Relaxed structures from a DFT study of SiH2F adsorbed on Rh(211)

They can include metastable forms and reference structures, such as a clean host or a free molecule. Learned potentials proposed many of the starting structures, and made any amorphous part.

A slab (FH2Rh72Si), relaxed in rev-vdW-DF2 with the first 36 atoms held:
76
Lattice="10.4379 0 0 -2.0876 10.227 0 0 0 25" pbc="T T F"
Rh 9.394 0.852 6
Rh 7.307 2.557 6
Rh 5.219 4.261 6
Rh 3.131 5.966 6
Rh 1.044 7.67 6
Rh -1.044 9.375 6
Rh 3.479 0 6.778
Rh 1.392 1.704 6.778
Rh -0.696 3.409 6.778
Rh 7.654 5.114 6.778
Rh 5.567 6.818 6.778
Rh 3.479 8.523 6.778
Rh 5.915 0.852 7.556
Rh 3.827 2.557 7.556
Rh 1.74 4.261 7.556
Rh -0.348 5.966 7.556
Rh 8.002 7.67 7.556
Rh 5.915 9.375 7.556
Rh 0 0 8.334
Rh 8.35 1.704 8.334
Rh 6.263 3.409 8.334
Rh 4.175 5.114 8.334
Rh 2.088 6.818 8.334
Rh 0 8.523 8.334
Rh 2.436 0.852 9.112
Rh 0.348 2.557 9.112
Rh 8.698 4.261 9.112
Rh 6.611 5.966 9.112
Rh 4.523 7.67 9.112
Rh 2.436 9.375 9.112
Rh 6.959 0 9.89
Rh 4.871 1.704 9.89
Rh 2.783 3.409 9.89
Rh 0.696 5.114 9.89
Rh -1.392 6.818 9.89
Rh 6.959 8.523 9.89
Rh 9.383 0.837 10.662
Rh 7.296 2.543 10.662
Rh 5.208 4.246 10.654
Rh 3.12 5.956 10.66
Rh 1.036 7.661 10.659
Rh -1.054 9.359 10.659
Rh 1.378 1.678 11.397
Rh 9.729 3.393 11.388
Rh 7.636 5.092 11.395
Rh 5.543 6.799 11.398
Rh 3.46 8.505 11.408
Rh 1.371 10.207 11.393
Rh 5.916 0.841 12.203
Rh 3.838 2.543 12.183
Rh 1.739 4.26 12.175
Rh -0.347 5.965 12.178
Rh 7.993 7.673 12.183
Rh 5.905 9.378 12.19
Rh 10.435 0.004 13.038
Rh 8.356 1.714 13.031
Rh 6.267 3.404 13.036
Rh 4.176 5.109 13.037
Rh 2.085 6.812 13.044
Rh 0 8.519 13.043
Rh 2.42 0.842 13.691
Rh 0.34 2.552 13.69
Rh 8.694 4.252 13.693
Rh 6.608 5.95 13.692
Rh 4.527 7.639 13.698
Rh 2.394 9.349 13.767
Rh 4.814 1.708 14.436
Rh 2.745 3.373 14.408
Rh 0.66 5.066 14.419
Rh 9.015 6.77 14.413
Rh 6.949 8.462 14.42
Rh 4.887 10.166 14.501
Si 3.205 9.495 15.947
H 5.059 10.045 16.121
H 3.261 8.281 16.816
F 4.65 0.383 16.955

A slab (FH2Rh72Si), relaxed in rev-vdW-DF2 with the first 36 atoms held:
76
Lattice="10.4379 0 0 -2.0876 10.227 0 0 0 25" pbc="T T F"
Rh 9.394 0.852 6
Rh 7.307 2.557 6
Rh 5.219 4.261 6
Rh 3.131 5.966 6
Rh 1.044 7.67 6
Rh -1.044 9.375 6
Rh 3.479 0 6.778
Rh 1.392 1.704 6.778
Rh -0.696 3.409 6.778
Rh 7.654 5.114 6.778
Rh 5.567 6.818 6.778
Rh 3.479 8.523 6.778
Rh 5.915 0.852 7.556
Rh 3.827 2.557 7.556
Rh 1.74 4.261 7.556
Rh -0.348 5.966 7.556
Rh 8.002 7.67 7.556
Rh 5.915 9.375 7.556
Rh 0 0 8.334
Rh 8.35 1.704 8.334
Rh 6.263 3.409 8.334
Rh 4.175 5.114 8.334
Rh 2.088 6.818 8.334
Rh 0 8.523 8.334
Rh 2.436 0.852 9.112
Rh 0.348 2.557 9.112
Rh 8.698 4.261 9.112
Rh 6.611 5.966 9.112
Rh 4.523 7.67 9.112
Rh 2.436 9.375 9.112
Rh 6.959 0 9.89
Rh 4.871 1.704 9.89
Rh 2.783 3.409 9.89
Rh 0.696 5.114 9.89
Rh -1.392 6.818 9.89
Rh 6.959 8.523 9.89
Rh 9.382 0.839 10.657
Rh 7.298 2.546 10.657
Rh 5.208 4.246 10.657
Rh 3.118 5.951 10.657
Rh 1.033 7.657 10.661
Rh -1.055 9.359 10.657
Rh 1.365 1.684 11.404
Rh 9.728 3.394 11.41
Rh 7.643 5.097 11.41
Rh 5.552 6.788 11.404
Rh 3.468 8.505 11.392
Rh 1.377 10.212 11.392
Rh 5.914 0.852 12.18
Rh 3.822 2.561 12.179
Rh 1.73 4.26 12.19
Rh -0.347 5.967 12.216
Rh 8.003 7.661 12.19
Rh 5.92 9.37 12.179
Rh 8.351 1.693 13.042
Rh 6.252 3.408 13.042
Rh 4.168 5.114 13.034
Rh 2.085 6.832 13.02
Rh 0.014 8.522 13.02
Rh -2.086 10.22 13.034
Rh 2.433 0.836 13.693
Rh 0.348 2.524 13.698
Rh 8.644 4.195 13.739
Rh 6.579 5.96 13.698
Rh 4.508 7.665 13.693
Rh 2.432 9.37 13.696
Rh 4.838 1.659 14.416
Rh 2.775 3.343 14.447
Rh 6.895 8.501 14.447
Rh 4.833 10.186 14.416
Rh 0.755 5.068 14.506
Rh 8.991 6.867 14.507
H 1.959 4.469 15.588
H 8.162 7.927 15.588
Si 9.311 5.01 15.799
F 8.943 4.562 17.289

A slab (FH2Rh72Si), relaxed in rev-vdW-DF2 with the first 36 atoms held:
76
Lattice="10.4379 0 0 -2.0876 10.227 0 0 0 25" pbc="T T F"
Rh 9.394 0.852 6
Rh 7.307 2.557 6
Rh 5.219 4.261 6
Rh 3.131 5.966 6
Rh 1.044 7.67 6
Rh -1.044 9.375 6
Rh 3.479 0 6.778
Rh 1.392 1.704 6.778
Rh -0.696 3.409 6.778
Rh 7.654 5.114 6.778
Rh 5.567 6.818 6.778
Rh 3.479 8.523 6.778
Rh 5.915 0.852 7.556
Rh 3.827 2.557 7.556
Rh 1.74 4.261 7.556
Rh -0.348 5.966 7.556
Rh 8.002 7.67 7.556
Rh 5.915 9.375 7.556
Rh 0 0 8.334
Rh 8.35 1.704 8.334
Rh 6.263 3.409 8.334
Rh 4.175 5.114 8.334
Rh 2.088 6.818 8.334
Rh 0 8.523 8.334
Rh 2.436 0.852 9.112
Rh 0.348 2.557 9.112
Rh 8.698 4.261 9.112
Rh 6.611 5.966 9.112
Rh 4.523 7.67 9.112
Rh 2.436 9.375 9.112
Rh 6.959 0 9.89
Rh 4.871 1.704 9.89
Rh 2.783 3.409 9.89
Rh 0.696 5.114 9.89
Rh -1.392 6.818 9.89
Rh 6.959 8.523 9.89
Rh 9.381 0.837 10.658
Rh 7.296 2.542 10.656
Rh 5.208 4.249 10.652
Rh 3.119 5.951 10.657
Rh 1.033 7.658 10.653
Rh -1.058 9.361 10.655
Rh 1.374 1.681 11.403
Rh 9.727 3.387 11.404
Rh 7.638 5.088 11.399
Rh 5.547 6.794 11.399
Rh 3.456 8.501 11.399
Rh 1.37 10.205 11.399
Rh 5.91 0.856 12.181
Rh 3.835 2.554 12.181
Rh 1.75 4.258 12.186
Rh -0.35 5.974 12.173
Rh 7.998 7.666 12.179
Rh 5.907 9.371 12.179
Rh 10.436 -0.001 13.045
Rh 8.348 1.701 13.039
Rh 6.257 3.406 13.032
Rh 4.179 5.114 13.027
Rh 2.079 6.814 13.035
Rh -0.007 8.515 13.034
Rh 2.422 0.828 13.7
Rh 0.339 2.541 13.702
Rh 8.681 4.25 13.701
Rh 6.608 5.957 13.693
Rh 4.512 7.662 13.696
Rh 2.42 9.364 13.694
Rh 4.839 1.654 14.441
Rh 0.658 5.074 14.436
Rh 9.008 6.782 14.42
Rh 6.919 8.483 14.415
Rh 4.832 10.184 14.414
Rh 2.768 3.398 14.487
H 4.046 2.862 15.52
Si 2.33 5.055 16.052
F 3.362 6.279 16.309
H 1.945 4.69 17.459
